Relaxed structures: I4/mmm In(110) on P21/c Co2Al9(001)

13 cells of In(110) on 4 of Co2Al9(001), with [5-51] along [100]; the film is strained by +3.4% and +2.7% in the plane and −4.7% along its normal. The learned potential PET-MAD placed the film on the substrate, for up to three pairs of terminations. DFT then relaxed up to 6 Å on each side of the interface, with the rest of the substrate held and the rest of the film rigid, and the same atoms of each slab alone.

The interface (Al108Co24In65), relaxed in r2SCAN+rVV10:
197
Lattice="12.2539 0 0 0 12.4311 0 0 0 35.84" pbc="T T F"
Al 6.042 0.466 6.943
Al 12.169 0.466 6.943
Al 6.042 6.682 6.943
Al 12.169 6.682 6.943
Al 4.757 3.06 7.023
Al 10.884 3.06 7.023
Al 4.757 9.276 7.023
Al 10.884 9.276 7.023
Al 2.478 1.768 7.051
Al 8.605 1.768 7.051
Al 1.151 4.339 7.118
Al 7.278 4.339 7.118
Al 2.478 7.984 7.051
Al 8.605 7.984 7.051
Al 1.151 10.555 7.118
Al 7.278 10.555 7.118
Al 3.618 5.468 7.498
Al 9.745 5.468 7.498
Al 3.618 11.684 7.498
Al 9.745 11.684 7.498
Co 0.536 2.356 8.338
Co 6.663 2.356 8.338
Co 0.536 8.572 8.338
Co 6.663 8.572 8.338
Al 1.474 0.222 9.112
Al 7.601 0.222 9.112
Al 4.536 1.359 9.077
Al 10.662 1.359 9.077
Al 1.474 6.437 9.112
Al 7.601 6.437 9.112
Al 4.536 7.575 9.077
Al 10.662 7.575 9.077
Al 2.643 3.346 9.276
Al 8.77 3.346 9.276
Al 5.651 4.42 9.293
Al 11.778 4.42 9.293
Al 2.643 9.562 9.276
Al 8.77 9.562 9.276
Al 5.651 10.636 9.293
Al 11.778 10.636 9.293
Co 3.576 5.493 9.922
Co 9.703 5.493 9.922
Co 3.576 11.708 9.922
Co 9.703 11.708 9.922
Al 0.484 2.414 10.872
Al 6.611 2.414 10.872
Al 0.484 8.63 10.872
Al 6.611 8.63 10.872
Al 2.947 1.211 11.278
Al 9.074 1.211 11.278
Al 1.625 4.986 11.332
Al 7.752 4.986 11.332
Al 5.352 6.21 11.285
Al 11.479 6.21 11.285
Al 2.947 7.426 11.278
Al 9.074 7.426 11.278
Al 1.625 11.202 11.332
Al 7.752 11.202 11.332
Al 5.352 12.426 11.285
Al 11.479 12.426 11.285
Al 4.079 3.813 11.627
Al 10.206 3.813 11.627
Al 4.079 10.029 11.627
Al 10.206 10.029 11.627
Co 0.981 0.73 12.668
Co 7.108 0.73 12.668
Co 0.981 6.946 12.668
Co 7.108 6.946 12.668
Al 5.03 1.804 13.235
Al 11.13 1.789 13.214
Al 1.879 2.88 13.227
Al 8.006 2.887 13.231
Al 5.022 8.01 13.236
Al 11.145 8.016 13.211
Al 1.902 9.087 13.268
Al 8.033 9.087 13.268
Al 3.078 5.998 13.512
Al 9.224 5.999 13.529
Al 3.07 12.191 13.514
Al 9.191 12.184 13.531
Al 6.105 4.91 13.575
Al 12.216 4.917 13.577
Al 6.137 11.104 13.558
Al 12.251 11.114 13.558
Co 4.002 3.839 14.073
Co 10.121 3.839 14.091
Co 4.026 10.043 14.074
Co 10.151 10.042 14.078
Al 0.917 0.685 15.129
Al 7.044 0.708 15.137
Al 0.968 6.905 15.146
Al 7.108 6.941 15.112
Al 3.339 1.928 15.406
Al 9.444 1.926 15.398
Al 11.855 3.038 15.5
Al 1.974 4.321 15.454
Al 8.102 4.337 15.49
Al 3.377 8.124 15.486
Al 9.526 8.136 15.476
Al 5.761 9.305 15.54
Al 11.917 9.294 15.491
Al 2.071 10.528 15.535
Al 5.692 3.126 15.596
Al 8.205 10.537 15.553
Al 4.453 5.563 15.791
Al 4.536 11.765 15.759
Al 10.659 11.763 15.799
Al 10.62 5.503 15.882
Co 1.395 2.389 16.866
Co 7.507 2.423 16.898
Co 1.425 8.608 16.886
Co 7.572 8.622 16.901
Al 2.469 0.293 17.365
Al 8.636 0.374 17.449
Al 5.612 7.375 17.439
Al 5.508 1.21 17.49
Al 8.581 6.512 17.485
Al 11.678 7.417 17.494
Al 11.611 1.249 17.613
Al 9.571 3.43 17.614
Al 3.413 3.488 17.609
Al 2.379 6.454 17.58
Al 0.343 4.374 17.698
Al 3.605 9.558 17.741
Al 0.355 10.671 17.69
Al 6.524 10.693 17.743
Al 9.664 9.55 17.823
Al 6.532 4.487 17.856
Co 4.458 5.472 18.142
Co 4.461 11.687 18.117
Co 10.555 11.666 18.155
Co 10.592 5.439 18.349
In 1.613 2.139 19.517
In 1.509 8.696 19.542
In 7.422 2.196 19.551
In 7.373 8.608 19.583
In 4.236 7.377 19.918
In 8.446 5.189 20.002
In 10.346 7.648 20.027
In 2.752 11.703 19.98
In 10.864 3.202 20.082
In 0.608 5.741 20.082
In 8.774 11.59 20.074
In 4.325 4.105 20.278
In 11.86 11.321 20.339
In 5.8 11.924 20.326
In 5.485 9.33 22.046
In 12.19 1.201 22.059
In 8.939 1.749 22.081
In 1.76 3.726 22.103
In 4.473 1.52 22.209
In 6.602 4.171 22.191
In 0.356 8.129 22.206
In 8.031 7.203 22.256
In 10.792 5.238 22.381
In 9.909 10.052 22.413
In 3.489 6.309 22.509
In 2.433 10.902 22.649
In 1.977 0.938 24.48
In 6.69 1.894 24.48
In 11.403 2.85 24.48
In 3.862 3.806 24.48
In 8.575 4.762 24.48
In 1.034 5.719 24.48
In 5.747 6.675 24.48
In 10.46 7.631 24.48
In 2.919 8.587 24.48
In 7.633 9.544 24.48
In 0.092 10.5 24.48
In 4.805 11.456 24.48
In 9.518 12.412 24.48
In 11.875 0.465 26.705
In 4.334 1.421 26.705
In 9.047 2.377 26.705
In 1.506 3.333 26.705
In 6.22 4.29 26.705
In 10.933 5.246 26.705
In 3.392 6.202 26.705
In 8.105 7.158 26.705
In 0.564 8.115 26.705
In 5.277 9.071 26.705
In 9.99 10.027 26.705
In 2.449 10.983 26.705
In 7.162 11.94 26.705
In 1.978 0.939 28.93
In 6.691 1.895 28.93
In 11.404 2.851 28.93
In 3.863 3.808 28.93
In 8.576 4.764 28.93
In 1.035 5.72 28.93
In 5.748 6.676 28.93
In 10.462 7.633 28.93
In 2.921 8.589 28.93
In 7.634 9.545 28.93
In 0.093 10.501 28.93
In 4.806 11.457 28.93
In 9.519 12.414 28.93

The strained slab of I4/mmm In(110) alone (In65), relaxed in r2SCAN+rVV10:
65
Lattice="12.2539 0 0 0 12.4311 0 0 0 22.4" pbc="T T F"
In 9.509 0.005 6.757
In 1.968 0.962 6.757
In 6.681 1.918 6.757
In 11.394 2.874 6.757
In 3.853 3.83 6.757
In 8.566 4.786 6.757
In 1.025 5.743 6.757
In 5.738 6.699 6.757
In 10.451 7.655 6.757
In 2.91 8.611 6.757
In 7.624 9.568 6.757
In 0.083 10.524 6.757
In 4.796 11.48 6.757
In 11.865 0.483 9.02
In 4.325 1.44 9.02
In 9.038 2.396 9.02
In 1.497 3.352 9.02
In 6.21 4.308 9.02
In 10.923 5.265 9.02
In 3.382 6.221 9.02
In 8.095 7.177 9.02
In 0.554 8.133 9.02
In 5.267 9.089 9.02
In 9.98 10.046 9.02
In 2.439 11.002 9.02
In 7.152 11.958 9.02
In 9.509 0.006 11.203
In 1.968 0.962 11.203
In 6.681 1.918 11.203
In 11.394 2.874 11.203
In 3.853 3.831 11.203
In 8.566 4.787 11.203
In 1.026 5.743 11.203
In 5.739 6.699 11.203
In 10.452 7.656 11.203
In 2.911 8.612 11.203
In 7.624 9.568 11.203
In 0.083 10.524 11.203
In 4.796 11.48 11.203
In 11.867 0.489 13.427
In 4.326 1.445 13.427
In 9.039 2.402 13.427
In 1.498 3.358 13.427
In 6.211 4.314 13.427
In 10.924 5.27 13.427
In 3.383 6.227 13.427
In 8.096 7.183 13.427
In 0.555 8.139 13.427
In 5.268 9.095 13.427
In 9.981 10.052 13.427
In 2.441 11.008 13.427
In 7.154 11.964 13.427
In 9.51 0.007 15.653
In 1.969 0.963 15.653
In 6.682 1.919 15.653
In 11.395 2.876 15.653
In 3.855 3.832 15.653
In 8.568 4.788 15.653
In 1.027 5.744 15.653
In 5.74 6.701 15.653
In 10.453 7.657 15.653
In 2.912 8.613 15.653
In 7.625 9.569 15.653
In 0.084 10.526 15.653
In 4.797 11.482 15.653

The interface (Al108Co24In65), relaxed in r2SCAN+rVV10:
197
Lattice="12.2539 0 0 0 12.4311 0 0 0 35.84" pbc="T T F"
Co 0.541 2.336 6.76
Co 6.668 2.336 6.76
Co 0.541 8.552 6.76
Co 6.668 8.552 6.76
Al 4.911 0.927 6.897
Al 11.038 0.927 6.897
Al 4.911 7.142 6.897
Al 11.038 7.142 6.897
Al 1.907 0.555 6.952
Al 8.034 0.555 6.952
Al 1.907 6.771 6.952
Al 8.034 6.771 6.952
Al 2.31 3.698 7.184
Al 8.437 3.698 7.184
Al 5.255 4.049 7.192
Al 11.381 4.049 7.192
Al 2.31 9.914 7.184
Al 8.437 9.914 7.184
Al 5.255 10.265 7.192
Al 11.381 10.265 7.192
Co 3.601 5.516 7.97
Co 9.728 5.516 7.97
Co 3.601 11.731 7.97
Co 9.728 11.731 7.97
Al 0.497 2.427 9.044
Al 6.624 2.427 9.044
Al 0.497 8.642 9.044
Al 6.624 8.642 9.044
Al 2.998 1.248 9.384
Al 9.125 1.248 9.384
Al 5.331 6.162 9.418
Al 11.458 6.162 9.418
Al 2.998 7.463 9.384
Al 9.125 7.463 9.384
Al 5.331 12.378 9.418
Al 11.458 12.378 9.418
Al 1.662 5.065 9.46
Al 7.789 5.065 9.46
Al 1.662 11.28 9.46
Al 7.789 11.28 9.46
Al 4.024 3.788 9.747
Al 10.151 3.788 9.747
Al 4.024 10.004 9.747
Al 10.151 10.004 9.747
Co 0.986 0.729 10.779
Co 7.113 0.729 10.779
Co 0.986 6.945 10.779
Co 7.113 6.945 10.779
Al 5.015 1.821 11.294
Al 11.142 1.821 11.294
Al 1.908 2.89 11.332
Al 8.035 2.89 11.332
Al 5.015 8.037 11.294
Al 11.142 8.037 11.294
Al 1.908 9.106 11.332
Al 8.035 9.106 11.332
Al 3.09 5.996 11.645
Al 9.217 5.996 11.645
Al 3.09 12.211 11.645
Al 9.217 12.211 11.645
Al 6.107 4.902 11.654
Al 12.233 4.902 11.654
Al 6.107 11.118 11.654
Al 12.233 11.118 11.654
Co 4.002 3.838 12.189
Co 10.129 3.838 12.189
Co 4.002 10.053 12.189
Co 10.129 10.053 12.189
Al 0.907 0.687 13.24
Al 7.028 0.688 13.243
Al 0.899 6.907 13.242
Al 7.025 6.906 13.222
Al 3.355 1.9 13.536
Al 9.478 1.887 13.538
Al 3.352 8.114 13.543
Al 9.483 8.105 13.521
Al 5.748 3.098 13.596
Al 11.866 3.09 13.601
Al 2.019 4.307 13.599
Al 8.151 4.304 13.604
Al 5.749 9.312 13.573
Al 11.874 9.309 13.6
Al 2.031 10.518 13.599
Al 8.157 10.525 13.586
Al 4.487 5.52 13.974
Al 10.611 5.523 13.982
Al 4.497 11.729 13.971
Al 10.619 11.732 13.974
Co 7.524 8.593 14.904
Co 1.396 2.385 14.958
Co 7.516 2.376 14.964
Co 1.395 8.598 14.971
Al 8.463 0.241 15.624
Al 2.369 0.266 15.6
Al 5.45 1.3 15.591
Al 11.604 1.28 15.598
Al 2.332 6.453 15.59
Al 8.445 6.468 15.593
Al 5.472 7.525 15.572
Al 11.582 7.517 15.619
Al 3.496 3.329 15.791
Al 9.629 3.312 15.779
Al 0.413 4.443 15.844
Al 6.551 4.445 15.846
Al 3.502 9.534 15.802
Al 9.607 9.525 15.769
Al 6.552 10.636 15.799
Al 0.437 10.678 15.819
Co 4.424 5.48 16.442
Co 4.448 11.685 16.432
Co 10.572 11.665 16.433
Co 10.535 5.454 16.453
Al 7.469 8.563 17.349
Al 1.379 2.337 17.361
Al 7.47 2.333 17.395
Al 1.323 8.551 17.404
Al 3.825 7.438 17.742
Al 3.859 1.181 17.85
Al 9.972 1.182 17.774
Al 8.625 4.894 17.848
Al 9.903 7.384 17.76
Al 2.55 11.159 17.837
Al 2.527 4.924 17.888
Al 0.087 6.11 17.923
Al 6.25 6.2 17.884
Al 8.696 11.103 17.863
Al 6.315 12.316 17.859
Al 11.159 3.617 18.017
Al 4.987 3.689 17.999
Al 11.133 9.797 17.958
Al 5.029 9.878 18.003
Al 0.145 12.328 17.951
In 5.927 1.783 19.995
In 9.016 2.862 19.987
In 1.97 6.996 19.979
In 0.864 10.135 20.012
In 0.877 1.994 20.141
In 7.03 10.64 20.123
In 5.138 8.014 20.184
In 9.638 8.627 20.216
In 10.437 12.182 20.229
In 7.498 5.806 20.349
In 3.48 12.056 20.369
In 3.607 4.108 20.455
In 11.623 5.001 20.489
In 8.098 0.681 22.271
In 12.089 7.653 22.251
In 2.768 9.23 22.344
In 6.454 3.639 22.42
In 7.354 8.353 22.371
In 0.798 12.184 22.445
In 3.56 1.786 22.525
In 10.955 2.508 22.48
In 1.545 4.571 22.616
In 9.419 5.557 22.582
In 4.483 6.301 22.558
In 5.396 11.203 22.603
In 10.171 10.371 22.653
In 10.629 0.245 24.67
In 5.916 1.201 24.67
In 1.203 2.157 24.67
In 8.744 3.114 24.67
In 4.031 4.07 24.67
In 11.572 5.026 24.67
In 6.859 5.982 24.67
In 2.146 6.938 24.67
In 9.687 7.895 24.67
In 4.973 8.851 24.67
In 0.26 9.807 24.67
In 7.801 10.763 24.67
In 3.088 11.72 24.67
In 8.274 0.718 26.895
In 3.561 1.674 26.895
In 11.101 2.63 26.895
In 6.388 3.586 26.895
In 1.675 4.543 26.895
In 9.216 5.499 26.895
In 4.503 6.455 26.895
In 12.044 7.411 26.895
In 7.331 8.367 26.895
In 2.618 9.324 26.895
In 10.159 10.28 26.895
In 5.446 11.236 26.895
In 0.733 12.192 26.895
In 10.63 0.243 29.12
In 5.917 1.2 29.12
In 1.204 2.156 29.12
In 8.745 3.112 29.12
In 4.032 4.068 29.12
In 11.573 5.025 29.12
In 6.86 5.981 29.12
In 2.147 6.937 29.12
In 9.688 7.893 29.12
In 4.975 8.85 29.12
In 0.262 9.806 29.12
In 7.803 10.762 29.12
In 3.09 11.718 29.12
